Relaxed surfaces of La4Zn2O (Fd-3m)

Miller indices refer to the conventional cell with roughly a = 14.4 Å. A slab's termination, or an adsorbate's site, needn't be the most stable one. Unless it was free, the lattice is the bulk crystal's, which may come from another functional.

A (100) slab with C added as an adsorbate (1 C, 32 La, 8 O and 16 Zn atoms), relaxed in RPBE with the first 42 atoms held:
57
Lattice="10.1378 0 0 0 10.1378 0 0 0 28.9605" pbc="T T F"
La 7.603 0 6.632
Zn 1.059 0 7.136
Zn 4.01 0 7.136
La 2.534 2.809 7.255
La 2.534 7.329 7.255
O 7.603 2.119 7.614
O 7.603 8.019 7.614
La 7.603 5.069 7.889
Zn 0.581 5.069 7.996
Zn 4.488 5.069 7.996
La 5.765 1.853 9.132
La 9.442 1.853 9.132
La 5.765 8.285 9.132
La 9.442 8.285 9.132
La 2.534 0 10.154
Zn 2.534 3.262 10.416
Zn 2.534 6.876 10.416
O 0 0 10.93
O 5.069 0 10.93
La 0 5.069 10.93
La 5.069 5.069 10.93
Zn 7.603 3.262 11.444
Zn 7.603 6.876 11.444
La 7.603 0 11.705
La 0.719 1.816 12.722
La 4.35 1.816 12.722
La 0.719 8.322 12.722
La 4.35 8.322 12.722
La 2.534 5.069 13.739
Zn 5.796 5.069 14
Zn 9.411 5.069 14
O 2.534 2.534 14.514
La 7.603 2.534 14.514
O 2.534 7.603 14.514
La 7.603 7.603 14.514
Zn 5.796 0 15.028
Zn 9.411 0 15.028
La 2.534 0 15.29
La 0.719 3.253 16.306
La 4.35 3.253 16.306
La 0.719 6.885 16.306
La 4.35 6.885 16.306
La 7.605 5.073 17.332
Zn 7.604 1.933 17.682
Zn 7.604 8.213 17.677
La 5.106 0.001 18.089
La 10.099 0.001 18.091
O 0.046 5.071 18.135
O 5.026 5.071 18.135
Zn 2.534 1.861 18.589
Zn 2.533 8.283 18.584
La 2.537 5.072 18.857
La 5.731 3.406 19.899
La 9.484 3.402 19.897
C 7.609 5.078 19.939
La 5.732 6.738 19.907
La 9.483 6.741 19.904

A (100) slab (32 La, 8 O and 16 Zn atoms), relaxed in RPBE with the first 42 atoms held:
56
Lattice="10.1378 0 0 0 10.1378 0 0 0 28.9605" pbc="T T F"
La 7.603 0 6.632
Zn 1.059 0 7.136
Zn 4.01 0 7.136
La 2.534 2.809 7.255
La 2.534 7.329 7.255
O 7.603 2.119 7.614
O 7.603 8.019 7.614
La 7.603 5.069 7.889
Zn 0.581 5.069 7.996
Zn 4.488 5.069 7.996
La 5.765 1.853 9.132
La 9.442 1.853 9.132
La 5.765 8.285 9.132
La 9.442 8.285 9.132
La 2.534 0 10.154
Zn 2.534 3.262 10.416
Zn 2.534 6.876 10.416
O 0 0 10.93
O 5.069 0 10.93
La 0 5.069 10.93
La 5.069 5.069 10.93
Zn 7.603 3.262 11.444
Zn 7.603 6.876 11.444
La 7.603 0 11.705
La 0.719 1.816 12.722
La 4.35 1.816 12.722
La 0.719 8.322 12.722
La 4.35 8.322 12.722
La 2.534 5.069 13.739
Zn 5.796 5.069 14
Zn 9.411 5.069 14
O 2.534 2.534 14.514
La 7.603 2.534 14.514
O 2.534 7.603 14.514
La 7.603 7.603 14.514
Zn 5.796 0 15.028
Zn 9.411 0 15.028
La 2.534 0 15.29
La 0.719 3.253 16.306
La 4.35 3.253 16.306
La 0.719 6.885 16.306
La 4.35 6.885 16.306
La 7.603 5.07 17.32
Zn 7.603 1.985 17.723
Zn 7.603 8.153 17.724
La 5.11 0 18.093
La 10.097 0 18.093
O 5.106 5.07 18.183
O 10.098 5.069 18.182
Zn 2.534 1.925 18.651
Zn 2.534 8.213 18.651
La 2.535 5.069 18.886
La 5.557 3.295 19.826
La 9.65 3.295 19.825
La 5.554 6.845 19.827
La 9.653 6.845 19.826

A (110) slab (32 La, 8 O and 16 Zn atoms), relaxed in RPBE with the first 22 atoms held:
56
Lattice="10.1378 0 0 0 14.3371 0 0 0 23.9706" pbc="T T F"
La 0 0 11.082
La 5.069 0 11.082
La 2.534 2.809 11.082
Zn 5.796 3.07 11.082
Zn 9.411 3.07 11.082
La 7.603 6.393 11.082
O 0 7.169 11.082
O 5.069 7.169 11.082
La 2.534 7.944 11.082
Zn 0.727 11.267 11.082
Zn 4.342 11.267 11.082
La 7.603 11.528 11.082
Zn 7.603 0.514 12.889
La 0.719 5.376 12.897
La 4.35 5.376 12.897
La 5.788 8.961 12.897
La 9.419 8.961 12.897
Zn 2.534 13.823 12.889
O 2.534 3.584 13.616
La 7.603 3.584 13.616
La 2.534 10.753 13.616
O 7.603 10.753 13.616
La 0.734 1.932 8.002
La 4.335 1.932 8.002
La 5.802 12.405 8.002
La 9.404 12.405 8.002
Zn 7.603 6.507 8.089
Zn 2.534 7.83 8.089
La 7.603 3.41 8.576
O 2.534 3.54 8.628
O 7.603 10.797 8.628
La 2.534 10.927 8.576
Zn 7.603 0.354 9.081
Zn 2.534 13.983 9.081
La 0.685 5.411 9.226
La 4.384 5.411 9.226
La 5.754 8.927 9.226
La 9.452 8.927 9.226
La 0.668 1.764 14.325
La 4.401 1.764 14.325
La 5.737 12.573 14.325
La 9.47 12.573 14.325
Zn 7.603 6.666 14.362
Zn 2.534 7.671 14.362
O 0 0 15.764
O 5.069 0 15.764
La 2.534 4.276 16.002
La 7.603 10.061 16.002
Zn 5.909 4.036 16.127
Zn 9.298 4.036 16.127
La 0 7.169 16.087
La 5.069 7.169 16.087
Zn 0.84 10.301 16.127
Zn 4.229 10.301 16.127
La 7.603 0.757 16.182
La 2.534 13.58 16.182

A (110) slab (32 La, 8 O and 16 Zn atoms), relaxed in RPBE with the first 28 atoms held:
56
Lattice="10.1378 0 0 0 14.3371 0 0 0 23.9706" pbc="T T F"
La 0.734 1.932 6.752
La 4.335 1.932 6.752
Zn 7.603 6.507 6.839
Zn 2.534 7.83 6.839
La 5.802 12.405 6.752
La 9.404 12.405 6.752
La 7.603 3.41 7.326
La 2.534 10.927 7.326
O 2.534 3.54 7.378
O 7.603 10.797 7.378
Zn 7.603 0.354 7.831
Zn 2.534 13.983 7.831
La 0.685 5.411 7.976
La 4.384 5.411 7.976
La 5.754 8.927 7.976
La 9.452 8.927 7.976
La 0 0 9.832
La 5.069 0 9.832
La 2.534 2.809 9.832
Zn 5.796 3.07 9.832
Zn 9.411 3.07 9.832
La 7.603 6.393 9.832
O 0 7.169 9.832
O 5.069 7.169 9.832
La 2.534 7.944 9.832
Zn 0.727 11.267 9.832
Zn 4.342 11.267 9.832
La 7.603 11.528 9.832
La 0.694 5.392 11.674
La 4.375 5.392 11.674
La 5.763 8.945 11.674
La 9.444 8.945 11.674
Zn 7.603 0.346 11.84
Zn 2.534 13.991 11.84
La 7.603 3.513 12.334
La 2.534 10.824 12.334
O 2.534 3.74 12.585
O 7.603 10.598 12.585
Zn 7.603 6.6 13.098
Zn 2.534 7.737 13.098
La 0.646 1.785 13.188
La 4.423 1.785 13.188
La 5.715 12.552 13.188
La 9.492 12.552 13.188
O 0 0 14.618
O 5.069 0 14.618
La 2.534 4.357 14.828
La 0 7.169 14.802
La 5.069 7.169 14.802
La 7.603 9.98 14.828
Zn 6.027 4.069 14.894
Zn 9.18 4.069 14.894
Zn 0.958 10.268 14.894
Zn 4.111 10.268 14.894
La 7.603 0.748 15.035
La 2.534 13.589 15.035

A (110) slab (32 La, 8 O and 16 Zn atoms), relaxed in RPBE with the first 28 atoms held:
56
Lattice="10.1378 0 0 0 14.3371 0 0 0 23.9706" pbc="T T F"
La 7.603 0.757 6.539
La 2.534 13.58 6.539
Zn 5.909 4.036 6.594
Zn 9.298 4.036 6.594
La 0 7.169 6.634
La 5.069 7.169 6.634
Zn 0.84 10.301 6.594
Zn 4.229 10.301 6.594
La 2.534 4.276 6.719
La 7.603 10.061 6.719
O 0 0 6.956
O 5.069 0 6.956
La 0.668 1.764 8.396
La 4.401 1.764 8.396
Zn 7.603 6.666 8.359
Zn 2.534 7.671 8.359
La 5.737 12.573 8.396
La 9.47 12.573 8.396
O 2.534 3.584 9.104
La 7.603 3.584 9.104
La 2.534 10.753 9.104
O 7.603 10.753 9.104
Zn 7.603 0.514 9.832
La 0.719 5.376 9.823
La 4.35 5.376 9.823
La 5.788 8.961 9.823
La 9.419 8.961 9.823
Zn 2.534 13.823 9.832
La 2.534 2.765 11.575
La 7.603 6.337 11.643
La 2.534 8 11.643
La 7.603 11.572 11.575
Zn 5.758 3.105 11.686
Zn 9.449 3.105 11.686
O 0 7.169 11.686
O 5.069 7.169 11.686
Zn 0.689 11.232 11.686
Zn 4.38 11.232 11.686
La 0 0 11.853
La 5.069 0 11.853
La 0.716 5.421 13.492
La 4.353 5.421 13.492
La 5.785 8.916 13.492
La 9.421 8.916 13.492
Zn 7.603 0.384 13.779
Zn 2.534 13.953 13.779
O 2.534 3.556 14.048
O 7.603 10.781 14.048
La 7.603 3.432 14.172
La 2.534 10.905 14.172
La 0.724 1.958 14.725
La 4.345 1.958 14.725
Zn 7.603 6.508 14.651
Zn 2.534 7.829 14.651
La 5.793 12.379 14.725
La 9.414 12.379 14.725

A (110) slab with C added as an adsorbate (1 C, 32 La, 8 O and 16 Zn atoms), relaxed in RPBE with the first 28 atoms held:
57
Lattice="10.1378 0 0 0 14.3371 0 0 0 23.9706" pbc="T T F"
La 7.603 0.757 6.539
La 2.534 13.58 6.539
Zn 5.909 4.036 6.594
Zn 9.298 4.036 6.594
La 0 7.169 6.634
La 5.069 7.169 6.634
Zn 0.84 10.301 6.594
Zn 4.229 10.301 6.594
La 2.534 4.276 6.719
La 7.603 10.061 6.719
O 0 0 6.956
O 5.069 0 6.956
La 0.668 1.764 8.396
La 4.401 1.764 8.396
Zn 7.603 6.666 8.359
Zn 2.534 7.671 8.359
La 5.737 12.573 8.396
La 9.47 12.573 8.396
O 2.534 3.584 9.104
La 7.603 3.584 9.104
La 2.534 10.753 9.104
O 7.603 10.753 9.104
Zn 7.603 0.514 9.832
La 0.719 5.376 9.823
La 4.35 5.376 9.823
La 5.788 8.961 9.823
La 9.419 8.961 9.823
Zn 2.534 13.823 9.832
Zn 5.728 3.088 11.339
La 7.637 6.25 11.598
Zn 4.476 11.226 11.616
La 7.602 11.493 11.643
La 2.552 2.738 11.726
Zn 9.337 3.019 11.702
O 5.063 7.109 11.661
O 10.134 7.107 11.672
La 2.504 7.933 11.666
Zn 0.683 11.126 11.741
La 10.131 14.226 11.827
La 5.042 0.118 12.128
C 4.831 2.526 13.172
La 4.472 5.288 13.361
La 5.793 8.752 13.499
La 9.41 8.797 13.506
La 0.632 5.342 13.565
Zn 7.798 14.281 13.89
La 7.147 2.976 14.023
Zn 2.348 13.932 13.96
O 7.594 10.516 14.148
La 2.713 10.877 14.085
O 1.932 3.45 14.29
Zn 7.61 6.165 14.589
Zn 2.565 7.749 14.645
La 0.285 1.791 14.752
La 9.654 12.136 14.833
La 6.047 12.113 14.987
La 3.776 2.123 15.17

A (110) slab with C added as an adsorbate (1 C, 32 La, 8 O and 16 Zn atoms), relaxed in RPBE with the first 28 atoms held:
57
Lattice="10.1378 0 0 0 14.3371 0 0 0 23.9706" pbc="T T F"
La 7.603 0.757 6.539
La 2.534 13.58 6.539
Zn 5.909 4.036 6.594
Zn 9.298 4.036 6.594
La 0 7.169 6.634
La 5.069 7.169 6.634
Zn 0.84 10.301 6.594
Zn 4.229 10.301 6.594
La 2.534 4.276 6.719
La 7.603 10.061 6.719
O 0 0 6.956
O 5.069 0 6.956
La 0.668 1.764 8.396
La 4.401 1.764 8.396
Zn 7.603 6.666 8.359
Zn 2.534 7.671 8.359
La 5.737 12.573 8.396
La 9.47 12.573 8.396
O 2.534 3.584 9.104
La 7.603 3.584 9.104
La 2.534 10.753 9.104
O 7.603 10.753 9.104
Zn 7.603 0.514 9.832
La 0.719 5.376 9.823
La 4.35 5.376 9.823
La 5.788 8.961 9.823
La 9.419 8.961 9.823
Zn 2.534 13.823 9.832
Zn 5.689 3.223 11.523
La 2.483 2.805 11.629
La 7.603 6.31 11.624
O 0.032 7.103 11.619
La 2.569 7.998 11.62
Zn 0.666 11.126 11.599
Zn 4.451 11.289 11.615
Zn 9.37 3.002 11.722
O 5.116 7.217 11.702
La 7.626 11.54 11.653
La 0 14.194 11.852
La 5.081 0.148 12.024
La 4.448 5.559 13.438
La 0.717 5.368 13.521
La 9.541 8.737 13.457
La 5.876 9.023 13.53
Zn 7.806 0.059 13.844
La 2.524 10.992 13.981
Zn 2.444 14.039 13.974
O 2.207 3.614 14.077
O 7.936 10.437 14.055
La 7.234 3.009 14.157
C 5.87 0.864 14.475
Zn 7.603 6.266 14.613
Zn 2.576 7.902 14.634
La 0.47 1.843 14.706
La 9.27 12.037 14.986
La 3.982 2.198 15.106
La 5.476 13.027 15.195

A (110) slab (32 La, 8 O and 16 Zn atoms), relaxed in RPBE with the first 28 atoms held:
56
Lattice="10.1378 0 0 0 14.3371 0 0 0 23.9706" pbc="T T F"
La 7.603 0.757 6.539
La 2.534 13.58 6.539
Zn 5.909 4.036 6.594
Zn 9.298 4.036 6.594
La 0 7.169 6.634
La 5.069 7.169 6.634
Zn 0.84 10.301 6.594
Zn 4.229 10.301 6.594
La 2.534 4.276 6.719
La 7.603 10.061 6.719
O 0 0 6.956
O 5.069 0 6.956
La 0.668 1.764 8.396
La 4.401 1.764 8.396
Zn 7.603 6.666 8.359
Zn 2.534 7.671 8.359
La 5.737 12.573 8.396
La 9.47 12.573 8.396
O 2.534 3.584 9.104
La 7.603 3.584 9.104
La 2.534 10.753 9.104
O 7.603 10.753 9.104
Zn 7.603 0.514 9.832
La 0.719 5.376 9.823
La 4.35 5.376 9.823
La 5.788 8.961 9.823
La 9.419 8.961 9.823
Zn 2.534 13.823 9.832
La 2.516 2.778 11.602
Zn 5.694 3.102 11.59
La 7.62 6.337 11.638
La 2.517 8.003 11.638
Zn 4.441 11.225 11.587
La 7.621 11.556 11.603
Zn 9.456 3.115 11.68
O 0 7.168 11.687
O 5.067 7.165 11.68
Zn 0.686 11.225 11.683
La 0 0.003 11.831
La 5.072 14.329 11.914
La 0.715 5.427 13.51
La 4.366 5.438 13.47
La 5.763 8.889 13.469
La 9.415 8.92 13.513
Zn 7.676 0.284 13.835
Zn 2.449 14.068 13.83
La 7.482 3.334 14.065
O 2.513 3.625 14.099
O 7.611 10.709 14.089
La 2.664 11.019 14.071
Zn 7.609 6.436 14.637
Zn 2.527 7.911 14.634
La 0.519 1.96 14.742
La 9.649 12.408 14.725
La 4.097 2.055 14.908
La 6.068 12.265 14.923
